Relaxed structures from a DFT study of a single Ir adatom on Ir(111) with Pb in a quarter of its top layer

They can include metastable forms and reference structures, such as a clean host or a free molecule. Learned potentials proposed many of the starting structures, and made any amorphous part.

A clean slab (Ir60Pb4), relaxed in r2SCAN+rVV10 with the first 32 atoms held:
64
Lattice="10.8442 0 0 5.4221 9.3913 0 0 0 22.1" pbc="T T F"
Ir 1.355 0.783 2
Ir 4.067 0.783 2
Ir 6.778 0.783 2
Ir 9.489 0.783 2
Ir 2.711 3.13 2
Ir 5.422 3.13 2
Ir 8.133 3.13 2
Ir 10.844 3.13 2
Ir 4.067 5.478 2
Ir 6.778 5.478 2
Ir 9.489 5.478 2
Ir 12.2 5.478 2
Ir 5.422 7.826 2
Ir 8.133 7.826 2
Ir 10.844 7.826 2
Ir 13.555 7.826 2
Ir 2.711 1.565 4.214
Ir 5.422 1.565 4.214
Ir 8.133 1.565 4.214
Ir 10.844 1.565 4.214
Ir 4.067 3.913 4.214
Ir 6.778 3.913 4.214
Ir 9.489 3.913 4.214
Ir 12.2 3.913 4.214
Ir 5.422 6.261 4.214
Ir 8.133 6.261 4.214
Ir 10.844 6.261 4.214
Ir 13.555 6.261 4.214
Ir 6.778 8.609 4.214
Ir 9.489 8.609 4.214
Ir 12.2 8.609 4.214
Ir 14.911 8.609 4.214
Ir 0.005 0.003 6.395
Ir 2.706 0.003 6.395
Ir 5.427 0.003 6.395
Ir 8.128 0.003 6.395
Ir 1.355 2.342 6.395
Ir 4.067 2.348 6.428
Ir 6.778 2.342 6.395
Ir 9.489 2.348 6.428
Ir 2.716 4.699 6.395
Ir 5.417 4.699 6.395
Ir 8.138 4.699 6.395
Ir 10.839 4.699 6.395
Ir 4.067 7.038 6.395
Ir 6.778 7.043 6.428
Ir 9.489 7.038 6.395
Ir 12.2 7.043 6.428
Ir 4.067 0.785 8.545
Ir 9.489 0.785 8.545
Ir 2.713 3.129 8.545
Ir 5.42 3.129 8.545
Ir 8.135 3.129 8.545
Ir 10.842 3.129 8.545
Ir 6.778 5.481 8.545
Ir 12.2 5.481 8.545
Ir 5.424 7.825 8.545
Ir 8.131 7.825 8.545
Ir 10.846 7.825 8.545
Ir 13.553 7.825 8.545
Pb 1.355 0.783 9.564
Pb 6.778 0.783 9.564
Pb 4.067 5.478 9.564
Pb 9.489 5.478 9.564

A clean slab (Ir60Pb4), relaxed in PBEsol with the first 32 atoms held:
64
Lattice="10.834 0 0 5.417 9.3825 0 0 0 22.0792" pbc="T T F"
Ir 1.354 0.782 1.998
Ir 4.063 0.782 1.998
Ir 6.771 0.782 1.998
Ir 9.48 0.782 1.998
Ir 2.708 3.127 1.998
Ir 5.417 3.127 1.998
Ir 8.126 3.127 1.998
Ir 10.834 3.127 1.998
Ir 4.063 5.473 1.998
Ir 6.771 5.473 1.998
Ir 9.48 5.473 1.998
Ir 12.188 5.473 1.998
Ir 5.417 7.819 1.998
Ir 8.126 7.819 1.998
Ir 10.834 7.819 1.998
Ir 13.543 7.819 1.998
Ir 2.708 1.564 4.21
Ir 5.417 1.564 4.21
Ir 8.126 1.564 4.21
Ir 10.834 1.564 4.21
Ir 4.063 3.909 4.21
Ir 6.771 3.909 4.21
Ir 9.48 3.909 4.21
Ir 12.188 3.909 4.21
Ir 5.417 6.255 4.21
Ir 8.126 6.255 4.21
Ir 10.834 6.255 4.21
Ir 13.543 6.255 4.21
Ir 6.771 8.601 4.21
Ir 9.48 8.601 4.21
Ir 12.188 8.601 4.21
Ir 14.897 8.601 4.21
Ir 0.005 0.003 6.389
Ir 2.703 0.003 6.389
Ir 5.423 0.003 6.389
Ir 8.12 0.003 6.389
Ir 1.354 2.339 6.389
Ir 4.063 2.346 6.421
Ir 6.771 2.339 6.389
Ir 9.48 2.346 6.421
Ir 2.714 4.694 6.389
Ir 5.412 4.694 6.389
Ir 8.131 4.694 6.389
Ir 10.828 4.694 6.389
Ir 4.063 7.031 6.389
Ir 6.771 7.037 6.421
Ir 9.48 7.031 6.389
Ir 12.188 7.037 6.421
Ir 4.063 0.785 8.535
Ir 9.48 0.785 8.535
Ir 2.711 3.126 8.535
Ir 5.414 3.126 8.535
Ir 8.128 3.126 8.535
Ir 10.831 3.126 8.535
Ir 6.771 5.476 8.535
Ir 12.188 5.476 8.535
Ir 5.42 7.817 8.535
Ir 8.123 7.817 8.535
Ir 10.837 7.817 8.535
Ir 13.54 7.817 8.535
Pb 1.354 0.782 9.522
Pb 6.771 0.782 9.522
Pb 4.063 5.473 9.522
Pb 9.48 5.473 9.522

A clean slab (Ir60Pb4), relaxed in RPBE with the first 32 atoms held:
64
Lattice="10.9924 0 0 5.4962 9.5197 0 0 0 22.4021" pbc="T T F"
Ir 1.374 0.793 2.027
Ir 4.122 0.793 2.027
Ir 6.87 0.793 2.027
Ir 9.618 0.793 2.027
Ir 2.748 3.173 2.027
Ir 5.496 3.173 2.027
Ir 8.244 3.173 2.027
Ir 10.992 3.173 2.027
Ir 4.122 5.553 2.027
Ir 6.87 5.553 2.027
Ir 9.618 5.553 2.027
Ir 12.366 5.553 2.027
Ir 5.496 7.933 2.027
Ir 8.244 7.933 2.027
Ir 10.992 7.933 2.027
Ir 13.741 7.933 2.027
Ir 2.748 1.587 4.271
Ir 5.496 1.587 4.271
Ir 8.244 1.587 4.271
Ir 10.992 1.587 4.271
Ir 4.122 3.967 4.271
Ir 6.87 3.967 4.271
Ir 9.618 3.967 4.271
Ir 12.367 3.967 4.271
Ir 5.496 6.346 4.271
Ir 8.244 6.346 4.271
Ir 10.992 6.346 4.271
Ir 13.741 6.346 4.271
Ir 6.87 8.726 4.271
Ir 9.618 8.726 4.271
Ir 12.366 8.726 4.271
Ir 15.115 8.726 4.271
Ir 0.006 0.003 6.477
Ir 2.742 0.003 6.477
Ir 5.502 0.003 6.477
Ir 8.239 0.003 6.477
Ir 1.374 2.373 6.477
Ir 4.122 2.38 6.517
Ir 6.87 2.373 6.477
Ir 9.618 2.38 6.517
Ir 2.754 4.763 6.477
Ir 5.49 4.763 6.477
Ir 8.25 4.763 6.477
Ir 10.987 4.763 6.477
Ir 4.122 7.133 6.477
Ir 6.87 7.14 6.517
Ir 9.618 7.133 6.477
Ir 12.367 7.14 6.517
Ir 4.122 0.795 8.658
Ir 9.618 0.795 8.658
Ir 2.75 3.172 8.658
Ir 5.494 3.172 8.658
Ir 8.246 3.172 8.658
Ir 10.991 3.172 8.658
Ir 6.87 5.555 8.658
Ir 12.366 5.555 8.658
Ir 5.498 7.932 8.658
Ir 8.242 7.932 8.658
Ir 10.994 7.932 8.658
Ir 13.739 7.932 8.658
Pb 1.374 0.793 9.775
Pb 6.87 0.793 9.775
Pb 4.122 5.553 9.775
Pb 9.618 5.553 9.775
